Relaxed structures from a DFT study of Mo on Co's site at the basal ⟨a⟩ edge dislocation in Co (P63/mmc)

They can include metastable forms and reference structures, such as a clean host or a free molecule. Learned potentials proposed many of the starting structures, and made any amorphous part.

The defect in the dipole's cell (Co743Mo, net moment 1230.1 μB), relaxed in RPBE with the first 504 atoms held:
744
Lattice="39.1538 0 0 0.0682 24.4975 2.1788 0 0 8.7151" pbc="T T T"
Co 9.427 5.296 0.511
Co 12.111 5.293 0.528
Co 4.012 5.225 0.642
Co 6.728 5.303 0.561
Co 14.832 5.261 0.603
Co 19.924 0.987 0.742
Co 1.569 1.085 0.725
Co 17.309 1.12 0.718
Co 4.181 1.202 0.7
Co 14.694 1.227 0.691
Co 6.795 1.272 0.68
Co 9.428 1.291 0.673
Co 12.07 1.279 0.676
Co 25.227 4.828 0.71
Co 27.77 4.785 0.712
Co 30.311 4.782 0.713
Co 32.853 4.818 0.712
Co 22.678 4.904 0.705
Co 35.397 4.888 0.71
Co 20.113 5.01 0.694
Co 37.952 4.985 0.704
Co 1.378 5.101 0.686
Co 17.511 5.135 0.667
Co 27.724 0.73 0.791
Co 25.126 0.775 0.777
Co 22.529 0.862 0.76
Co 5.88 9.446 0.857
Co 10.704 9.447 0.927
Co 8.297 9.457 0.914
Co 13.114 9.45 0.887
Co 8.098 3.301 1.234
Co 10.758 3.294 1.22
Co 2.815 3.167 1.345
Co 16.056 3.208 1.316
Co 5.452 3.277 1.287
Co 13.414 3.287 1.257
Co 29.032 2.748 1.447
Co 23.881 2.838 1.432
Co 26.457 2.773 1.443
Co 31.605 2.765 1.446
Co 34.178 2.823 1.438
Co 21.295 2.939 1.408
Co 36.756 2.914 1.421
Co 0.197 3.033 1.391
Co 18.688 3.068 1.37
Co 26.546 6.84 1.409
Co 29.05 6.818 1.407
Co 31.555 6.834 1.409
Co 24.046 6.899 1.417
Co 34.058 6.886 1.416
Co 21.556 6.989 1.432
Co 36.555 6.968 1.428
Co 39.034 7.077 1.449
Co 24.162 10.996 1.392
Co 21.711 11.099 1.433
Co 21.816 15.221 1.413
Co 19.091 7.109 1.463
Co 2.326 7.209 1.496
Co 16.668 7.256 1.538
Co 19.27 11.233 1.478
Co 16.831 11.371 1.524
Co 19.377 15.364 1.459
Co 16.923 15.485 1.489
Co 7.018 15.61 1.521
Co 9.498 15.634 1.53
Co 11.977 15.621 1.527
Co 14.454 15.571 1.511
Co 4.726 7.351 1.606
Co 4.603 11.448 1.552
Co 7.053 11.51 1.598
Co 9.497 11.519 1.625
Co 11.937 11.513 1.614
Co 14.385 11.471 1.573
Co 7.105 7.394 1.748
Co 14.284 7.38 1.679
Co 9.499 7.357 1.81
Co 11.901 7.366 1.789
Co 8.084 5.301 2.708
Co 10.768 5.293 2.689
Co 13.466 5.29 2.739
Co 2.685 5.163 2.847
Co 16.184 5.202 2.819
Co 5.364 5.279 2.782
Co 24.104 8.946 2.848
Co 26.58 8.887 2.831
Co 24.179 13.047 2.793
Co 21.736 13.16 2.842
Co 21.909 17.282 2.842
Co 23.828 0.813 2.948
Co 21.228 0.921 2.93
Co 0.264 1.021 2.915
Co 2.875 1.147 2.892
Co 18.617 1.054 2.909
Co 5.487 1.244 2.867
Co 16.001 1.18 2.883
Co 8.109 1.286 2.854
Co 10.75 1.288 2.852
Co 13.384 1.26 2.861
Co 26.499 4.802 2.89
Co 29.041 4.779 2.891
Co 31.582 4.795 2.891
Co 34.124 4.849 2.89
Co 23.953 4.862 2.887
Co 36.673 4.933 2.886
Co 0.084 5.042 2.875
Co 21.398 4.954 2.88
Co 18.818 5.07 2.862
Co 21.639 9.041 2.872
Co 19.189 9.169 2.905
Co 2.234 9.27 2.934
Co 19.297 13.301 2.887
Co 16.854 13.429 2.932
Co 19.474 17.422 2.902
Co 17 17.535 2.927
Co 14.507 17.618 2.94
Co 6.996 17.656 2.944
Co 9.501 17.681 2.947
Co 12.005 17.668 2.946
Co 17.234 21.588 2.938
Co 4.356 21.657 2.92
Co 6.929 21.723 2.91
Co 12.077 21.736 2.91
Co 14.652 21.68 2.919
Co 9.502 21.751 2.907
Co 26.424 0.747 2.964
Co 16.754 9.315 2.956
Co 4.665 9.403 2.997
Co 14.325 9.43 3.032
Co 4.591 13.5 2.958
Co 14.402 13.522 2.971
Co 7.047 13.562 2.987
Co 9.499 13.581 2.998
Co 11.949 13.57 2.994
Co 22.46 21.324 3.022
Co 19.834 21.465 2.972
Co 9.501 9.449 3.107
Co 7.091 9.462 3.068
Co 11.908 9.45 3.091
Co 6.774 3.299 3.437
Co 9.428 3.297 3.399
Co 12.088 3.293 3.412
Co 1.503 3.099 3.549
Co 17.375 3.14 3.523
Co 4.133 3.23 3.496
Co 14.736 3.26 3.465
Co 25.169 2.801 3.617
Co 27.744 2.755 3.625
Co 30.319 2.752 3.626
Co 32.892 2.789 3.622
Co 22.59 2.884 3.6
Co 35.466 2.864 3.609
Co 19.995 3.001 3.57
Co 38.051 2.971 3.586
Co 27.798 6.824 3.586
Co 30.302 6.821 3.586
Co 22.799 6.94 3.602
Co 25.295 6.865 3.591
Co 32.807 6.855 3.591
Co 35.308 6.923 3.6
Co 20.319 7.046 3.622
Co 37.798 7.02 3.615
Co 1.109 7.141 3.646
Co 22.936 11.042 3.591
Co 25.389 10.961 3.555
Co 20.49 11.164 3.634
Co 23.031 15.149 3.56
Co 20.598 15.294 3.617
Co 15.861 19.616 3.647
Co 5.689 19.667 3.643
Co 8.231 19.712 3.642
Co 10.772 19.718 3.642
Co 13.314 19.685 3.644
Co 21.213 23.411 3.63
Co 18.601 23.545 3.607
Co 3.012 23.633 3.595
Co 5.606 23.722 3.579
Co 13.402 23.739 3.573
Co 15.998 23.662 3.589
Co 8.2 23.768 3.565
Co 10.802 23.773 3.561
Co 17.873 7.18 3.671
Co 3.531 7.281 3.721
Co 18.051 11.304 3.68
Co 3.38 11.396 3.708
Co 15.61 11.429 3.727
Co 18.152 15.428 3.654
Co 15.69 15.533 3.68
Co 5.779 15.585 3.692
Co 8.258 15.627 3.706
Co 10.738 15.632 3.709
Co 13.216 15.601 3.699
Co 23.664 19.266 3.73
Co 21.01 19.397 3.677
Co 18.421 19.517 3.656
Co 23.829 23.294 3.657
Co 15.473 7.331 3.782
Co 5.828 11.487 3.755
Co 8.277 11.519 3.794
Co 10.717 11.517 3.803
Co 13.16 11.499 3.775
Co 5.916 7.396 3.861
Co 13.095 7.382 3.925
Co 8.299 7.373 3.97
Co 10.701 7.354 3.988
Co 6.728 5.302 4.919
Co 9.427 5.296 4.868
Co 12.111 5.294 4.886
Co 14.694 1.227 5.049
Co 6.795 1.272 5.037
Co 9.428 1.291 5.031
Co 12.07 1.279 5.034
Co 1.378 5.101 5.043
Co 17.511 5.135 5.024
Co 4.011 5.226 4.999
Co 14.831 5.261 4.96
Co 25.342 8.911 5.017
Co 27.82 8.871 5.004
Co 22.87 8.989 5.038
Co 22.956 13.097 4.997
Co 20.517 13.23 5.044
Co 23.109 17.205 4.966
Co 27.724 0.73 5.149
Co 25.126 0.775 5.135
Co 22.529 0.862 5.118
Co 19.924 0.987 5.099
Co 1.569 1.085 5.083
Co 17.309 1.12 5.075
Co 4.181 1.202 5.058
Co 25.227 4.828 5.067
Co 27.77 4.785 5.07
Co 30.311 4.782 5.07
Co 32.853 4.818 5.07
Co 22.678 4.904 5.063
Co 35.397 4.888 5.068
Co 20.113 5.01 5.052
Co 37.952 4.985 5.061
Co 20.412 9.102 5.065
Co 1.014 9.201 5.09
Co 17.97 9.241 5.106
Co 3.45 9.34 5.14
Co 18.077 13.368 5.088
Co 15.628 13.481 5.131
Co 20.697 17.355 5.057
Co 18.241 17.482 5.096
Co 5.744 17.63 5.119
Co 13.257 17.647 5.123
Co 15.755 17.58 5.113
Co 8.248 17.673 5.125
Co 10.753 17.679 5.126
Co 18.531 21.53 5.132
Co 15.941 21.639 5.106
Co 5.642 21.695 5.093
Co 8.215 21.742 5.087
Co 10.789 21.749 5.087
Co 13.364 21.713 5.092
Co 5.88 9.446 5.214
Co 15.539 9.382 5.171
Co 13.114 9.45 5.245
Co 5.819 13.536 5.153
Co 8.274 13.576 5.174
Co 10.724 13.579 5.176
Co 13.175 13.552 5.164
Co 23.78 21.263 5.231
Co 21.144 21.395 5.174
Co 10.704 9.447 5.285
Co 8.297 9.457 5.272
Co 5.452 3.278 5.645
Co 8.099 3.301 5.591
Co 10.759 3.294 5.577
Co 13.414 3.287 5.615
Co 0.197 3.033 5.748
Co 18.688 3.068 5.727
Co 2.815 3.167 5.703
Co 16.056 3.208 5.674
Co 24.162 10.996 5.749
Co 6.902 23.75 5.75
Co 9.5 23.775 5.739
Co 12.103 23.761 5.744
Co 29.031 2.748 5.805
Co 23.881 2.838 5.789
Co 26.457 2.773 5.801
Co 31.605 2.765 5.803
Co 34.178 2.823 5.795
Co 21.295 2.939 5.766
Co 36.756 2.914 5.778
Co 26.546 6.84 5.767
Co 29.05 6.818 5.765
Co 31.555 6.834 5.767
Co 24.046 6.899 5.774
Co 34.058 6.886 5.774
Co 21.556 6.989 5.789
Co 36.555 6.968 5.786
Co 19.091 7.109 5.82
Co 39.034 7.077 5.806
Co 21.711 11.099 5.791
Co 19.27 11.233 5.835
Co 21.816 15.221 5.771
Co 19.377 15.364 5.816
Co 16.923 15.485 5.847
Co 19.71 19.459 5.843
Co 17.138 19.57 5.829
Co 6.96 19.694 5.821
Co 9.501 19.72 5.82
Co 12.043 19.706 5.822
Co 14.587 19.655 5.824
Co 22.522 23.348 5.822
Co 25.137 23.254 5.847
Co 19.906 23.478 5.797
Co 17.298 23.608 5.777
Co 4.309 23.683 5.766
Co 14.7 23.706 5.76
Co 2.326 7.209 5.854
Co 16.668 7.256 5.895
Co 4.603 11.448 5.91
Co 16.831 11.371 5.882
Co 14.385 11.471 5.93
Co 7.018 15.61 5.879
Co 9.498 15.634 5.888
Co 11.977 15.621 5.884
Co 14.454 15.571 5.869
Co 22.325 19.331 5.877
Co 4.726 7.352 5.964
Co 14.284 7.38 6.036
Co 7.053 11.51 5.956
Co 9.497 11.519 5.982
Co 11.937 11.513 5.972
Co 7.105 7.393 6.106
Co 11.901 7.366 6.147
Co 9.498 7.357 6.167
Co 10.768 5.293 7.047
Co 5.364 5.28 7.14
Co 8.084 5.301 7.065
Co 13.467 5.29 7.097
Co 2.875 1.147 7.249
Co 5.487 1.244 7.225
Co 16.001 1.18 7.24
Co 8.109 1.286 7.211
Co 10.75 1.288 7.21
Co 13.385 1.26 7.218
Co 26.499 4.802 7.247
Co 29.041 4.779 7.249
Co 31.582 4.795 7.249
Co 34.124 4.849 7.248
Co 23.953 4.862 7.244
Co 36.673 4.933 7.244
Co 0.084 5.042 7.233
Co 21.398 4.954 7.237
Co 18.818 5.07 7.22
Co 2.685 5.163 7.205
Co 16.184 5.202 7.176
Co 24.104 8.946 7.205
Co 26.58 8.887 7.188
Co 21.639 9.041 7.229
Co 24.179 13.047 7.151
Co 21.736 13.16 7.199
Co 19.297 13.3 7.245
Co 21.909 17.282 7.2
Co 26.424 0.747 7.322
Co 23.828 0.813 7.305
Co 21.228 0.921 7.288
Co 0.264 1.021 7.273
Co 18.617 1.054 7.266
Co 19.189 9.169 7.262
Co 2.234 9.27 7.291
Co 16.754 9.314 7.314
Co 16.854 13.429 7.289
Co 4.591 13.5 7.315
Co 14.402 13.522 7.328
Co 7.047 13.562 7.345
Co 19.474 17.422 7.259
Co 17.001 17.535 7.285
Co 14.507 17.618 7.297
Co 6.996 17.656 7.302
Co 9.501 17.681 7.305
Co 12.005 17.668 7.304
Co 19.834 21.465 7.33
Co 17.234 21.588 7.296
Co 4.356 21.658 7.278
Co 6.929 21.723 7.268
Co 12.077 21.736 7.267
Co 14.652 21.68 7.276
Co 9.502 21.751 7.265
Co 4.665 9.403 7.354
Co 14.325 9.43 7.389
Co 7.091 9.461 7.426
Co 11.908 9.45 7.449
Co 9.499 13.581 7.356
Co 11.949 13.57 7.351
Co 22.461 21.324 7.38
Co 9.501 9.449 7.464
Co 6.773 3.299 7.794
Co 9.428 3.296 7.756
Co 12.088 3.293 7.769
Co 14.736 3.26 7.823
Co 19.995 3.001 7.927
Co 38.051 2.971 7.944
Co 1.503 3.099 7.906
Co 17.375 3.14 7.881
Co 4.133 3.23 7.853
Co 27.798 6.824 7.944
Co 30.302 6.821 7.944
Co 25.295 6.865 7.948
Co 32.807 6.855 7.948
Co 22.936 11.042 7.948
Co 25.389 10.961 7.912
Co 23.031 15.149 7.917
Co 5.605 23.722 7.937
Co 13.402 23.739 7.93
Co 15.998 23.662 7.947
Co 8.2 23.768 7.922
Co 10.802 23.773 7.919
Co 25.169 2.801 7.975
Co 27.744 2.755 7.982
Co 30.319 2.752 7.983
Co 32.892 2.789 7.979
Co 22.59 2.884 7.958
Co 35.466 2.864 7.967
Co 22.799 6.94 7.959
Co 35.308 6.923 7.958
Co 20.319 7.046 7.98
Co 37.798 7.02 7.973
Co 1.109 7.141 8.003
Co 17.873 7.18 8.028
Co 20.49 11.164 7.992
Co 18.051 11.304 8.037
Co 20.598 15.294 7.975
Co 18.152 15.428 8.011
Co 15.69 15.532 8.037
Co 5.779 15.585 8.049
Co 21.01 19.397 8.035
Co 18.421 19.517 8.013
Co 15.861 19.616 8.005
Co 5.689 19.667 8
Co 8.231 19.712 7.999
Co 10.772 19.718 8
Co 13.314 19.685 8.001
Co 23.829 23.294 8.014
Co 21.214 23.411 7.987
Co 18.601 23.545 7.965
Co 3.012 23.633 7.953
Co 3.531 7.281 8.078
Co 15.473 7.33 8.139
Co 3.38 11.396 8.066
Co 15.61 11.429 8.085
Co 5.828 11.487 8.112
Co 13.16 11.5 8.132
Co 8.258 15.627 8.063
Co 10.738 15.632 8.067
Co 13.216 15.601 8.056
Co 23.664 19.265 8.088
Co 5.916 7.397 8.218
Co 8.276 11.519 8.152
Co 10.717 11.517 8.16
Co 8.298 7.372 8.327
Co 10.701 7.354 8.346
Co 13.095 7.382 8.282
Co 23.109 17.205 9.323
Co 25.342 8.911 9.374
Co 27.82 8.871 9.362
Co 22.87 8.989 9.395
Co 20.412 9.102 9.423
Co 1.014 9.201 9.448
Co 22.956 13.097 9.354
Co 20.517 13.23 9.401
Co 18.077 13.368 9.446
Co 20.697 17.355 9.415
Co 5.642 21.695 9.45
Co 8.215 21.742 9.444
Co 10.789 21.749 9.444
Co 13.364 21.713 9.449
Co 17.97 9.241 9.464
Co 3.45 9.34 9.498
Co 15.539 9.382 9.529
Co 5.819 13.536 9.511
Co 15.628 13.481 9.489
Co 8.274 13.576 9.531
Co 10.724 13.579 9.534
Co 13.175 13.551 9.521
Co 18.241 17.482 9.453
Co 5.744 17.63 9.477
Co 13.257 17.647 9.48
Co 15.755 17.58 9.471
Co 8.248 17.673 9.482
Co 10.753 17.679 9.484
Co 21.144 21.395 9.532
Co 18.531 21.53 9.49
Co 15.941 21.639 9.463
Co 23.78 21.263 9.588
Co 17.298 23.608 10.134
Co 4.309 23.683 10.124
Co 6.902 23.75 10.108
Co 14.7 23.706 10.117
Co 9.5 23.776 10.097
Co 12.103 23.761 10.102
Co 22.325 19.33 10.234
Co 19.71 19.459 10.2
Co 17.138 19.57 10.187
Co 6.96 19.694 10.178
Co 9.501 19.72 10.178
Co 12.043 19.706 10.179
Co 14.587 19.655 10.181
Co 22.522 23.348 10.18
Co 25.137 23.254 10.204
Co 19.906 23.478 10.154
Co 38.117 0.959 0.745
Co 30.327 0.728 0.792
Co 32.923 0.763 0.778
Co 35.517 0.844 0.762
Co 24.245 15.088 1.343
Co 26.615 10.936 1.365
Co 29.065 10.917 1.357
Co 31.516 10.927 1.363
Co 33.972 10.979 1.389
Co 36.427 11.073 1.426
Co 36.33 15.199 1.412
Co 38.873 11.199 1.465
Co 2.159 11.332 1.507
Co 38.776 15.33 1.451
Co 2.075 15.454 1.481
Co 4.542 15.549 1.504
Co 29.036 17.145 2.549
Co 26.66 17.124 2.584
Co 31.405 17.099 2.591
Co 26.627 12.989 2.749
Co 29.066 12.977 2.731
Co 31.507 12.974 2.747
Co 24.29 17.137 2.714
Mo 33.844 17.151 2.717
Co 29.059 8.864 2.824
Co 31.539 8.879 2.831
Co 34.018 8.93 2.846
Co 33.962 13.039 2.791
Co 36.412 13.126 2.833
Co 36.29 17.254 2.847
Co 34.22 0.798 2.95
Co 36.817 0.899 2.933
Co 36.488 9.018 2.867
Co 38.945 9.134 2.893
Co 38.851 13.264 2.877
Co 2.14 13.395 2.918
Co 38.706 17.392 2.895
Co 2.011 17.506 2.921
Co 4.497 17.596 2.935
Co 1.778 21.559 2.938
Co 29.025 0.723 2.972
Co 31.626 0.74 2.964
Co 35.721 21.318 3.01
Co 38.338 21.44 2.969
Co 25.102 21.222 3.082
Co 27.755 21.205 3.128
Co 30.42 21.196 3.129
Co 33.071 21.215 3.079
Co 27.863 15.048 3.438
Co 30.267 15.039 3.437
Co 27.84 10.922 3.539
Co 30.289 10.917 3.538
Co 32.676 15.02 3.494
Co 25.455 15.052 3.485
Co 32.744 10.95 3.552
Co 35.2 11.022 3.584
Co 37.652 11.132 3.625
Co 35.141 15.106 3.567
Co 37.566 15.261 3.61
Co 0.852 15.394 3.648
Co 3.146 19.591 3.646
Co 36.962 23.39 3.634
Co 0.414 23.514 3.613
Co 0.941 11.265 3.665
Co 3.308 15.505 3.672
Co 34.544 19.305 3.742
Co 37.169 19.378 3.672
Co 0.593 19.489 3.655
Co 26.449 23.227 3.675
Co 29.089 23.207 3.68
Co 31.728 23.219 3.675
Co 34.349 23.281 3.657
Co 26.393 19.206 3.813
Co 29.084 19.204 3.844
Co 31.803 19.18 3.798
Co 27.859 17.139 4.736
Co 30.253 17.129 4.74
Co 25.481 17.112 4.818
Co 25.403 13.01 4.948
Co 27.848 12.981 4.915
Co 30.288 12.974 4.913
Co 32.625 17.069 4.875
Co 30.298 8.865 5.004
Co 32.778 8.9 5.016
Co 35.255 8.969 5.034
Co 32.736 12.989 4.953
Co 35.185 13.066 4.998
Co 37.628 13.198 5.035
Co 35.055 17.195 4.998
Co 37.469 17.327 5.046
Co 30.326 0.725 5.148
Co 32.924 0.764 5.136
Co 35.517 0.842 5.12
Co 38.116 0.958 5.104
Co 37.72 9.071 5.058
Co 0.916 13.332 5.077
Co 3.364 13.451 5.117
Co 0.769 17.452 5.091
Co 3.249 17.554 5.108
Co 0.481 21.5 5.132
Co 3.068 21.612 5.107
Co 34.388 21.262 5.239
Co 37.026 21.374 5.169
Co 26.425 21.207 5.288
Co 29.085 21.202 5.312
Co 31.746 21.191 5.283
Co 26.662 15.045 5.636
Co 29.068 15.047 5.611
Co 31.473 15.026 5.642
Co 26.614 10.936 5.723
Co 29.064 10.916 5.716
Co 31.514 10.926 5.721
Co 33.972 10.976 5.745
Co 24.243 15.088 5.7
Co 33.907 15.073 5.686
Co 36.428 11.07 5.783
Co 38.874 11.198 5.824
Co 36.34 15.197 5.76
Co 38.778 15.332 5.81
Co 2.076 15.453 5.84
Co 38.454 19.431 5.842
Co 1.87 19.542 5.828
Co 4.418 19.632 5.823
Co 33.034 23.243 5.845
Co 35.655 23.33 5.823
Co 38.266 23.449 5.803
Co 1.714 23.575 5.783
Co 2.16 11.332 5.865
Co 4.542 15.549 5.861
Co 33.154 19.201 5.939
Co 35.85 19.318 5.877
Co 27.767 23.213 5.857
Co 30.411 23.208 5.855
Co 25.026 19.219 5.951
Co 27.741 19.206 6.015
Co 30.43 19.197 6.006
Co 26.67 17.125 6.941
Co 29.063 17.143 6.906
Co 31.451 17.109 6.966
Co 26.628 12.99 7.107
Co 29.068 12.978 7.089
Co 31.509 12.975 7.109
Co 24.295 17.137 7.071
Co 33.848 17.116 7.073
Co 29.059 8.864 7.182
Co 31.538 8.879 7.188
Co 34.017 8.929 7.204
Co 36.489 9.018 7.224
Co 33.96 13.027 7.151
Co 36.41 13.13 7.191
Co 38.849 13.267 7.236
Co 36.259 17.256 7.178
Co 29.025 0.725 7.329
Co 31.625 0.74 7.322
Co 34.22 0.798 7.306
Co 36.817 0.899 7.29
Co 38.945 9.134 7.251
Co 2.139 13.396 7.276
Co 38.689 17.391 7.252
Co 2.005 17.506 7.279
Co 4.496 17.596 7.293
Co 38.332 21.434 7.329
Co 1.776 21.558 7.297
Co 25.101 21.222 7.439
Co 33.065 21.207 7.438
Co 35.713 21.307 7.377
Co 27.753 21.206 7.485
Co 30.411 21.201 7.478
Co 27.867 15.049 7.795
Co 30.273 15.041 7.8
Co 32.689 15.039 7.835
Co 25.456 15.053 7.843
Co 27.84 10.923 7.896
Co 30.289 10.918 7.896
Co 32.745 10.946 7.909
Co 35.2 11.021 7.941
Co 35.124 15.12 7.898
Co 37.651 11.133 7.983
Co 0.94 11.265 8.022
Co 37.554 15.264 7.969
Co 0.847 15.396 8.004
Co 3.307 15.505 8.03
Co 37.152 19.368 8.037
Co 0.587 19.487 8.011
Co 3.145 19.59 8.003
Co 26.449 23.228 8.032
Co 29.088 23.209 8.038
Co 31.726 23.221 8.031
Co 34.344 23.277 8.013
Co 36.959 23.386 7.992
Co 0.413 23.512 7.97
Co 34.506 19.251 8.071
Co 26.388 19.206 8.168
Co 29.078 19.206 8.2
Co 31.759 19.203 8.159
Co 27.862 17.14 9.089
Co 30.26 17.135 9.102
Co 32.639 17.107 9.147
Co 25.482 17.112 9.174
Co 25.404 13.011 9.306
Co 27.848 12.982 9.272
Co 30.287 12.979 9.274
Co 32.731 12.989 9.305
Co 35.191 13.066 9.347
Co 35.063 17.172 9.273
Co 30.298 8.866 9.362
Co 32.779 8.9 9.374
Co 35.254 8.97 9.392
Co 37.719 9.072 9.416
Co 37.629 13.203 9.394
Co 0.917 13.332 9.434
Co 37.47 17.325 9.408
Co 0.768 17.451 9.445
Co 3.364 13.452 9.474
Co 3.249 17.554 9.465
Co 37.024 21.365 9.53
Co 0.48 21.499 9.489
Co 3.068 21.611 9.464
Co 26.424 21.208 9.645
Co 31.727 21.216 9.638
Co 34.397 21.255 9.579
Co 29.082 21.205 9.671
Co 26.666 15.046 9.992
Co 29.074 15.049 9.969
Co 31.494 15.043 9.993
Co 33.908 15.05 10.027
Co 1.713 23.575 10.139
Co 35.82 19.297 10.237
Co 38.451 19.429 10.198
Co 1.868 19.541 10.185
Co 4.418 19.632 10.18
Co 27.765 23.214 10.215
Co 30.405 23.214 10.219
Co 33.039 23.244 10.203
Co 35.654 23.332 10.179
Co 38.263 23.448 10.158
Co 25.027 19.218 10.31
Co 33.117 19.264 10.263
Co 27.734 19.207 10.371
Co 30.419 19.205 10.372
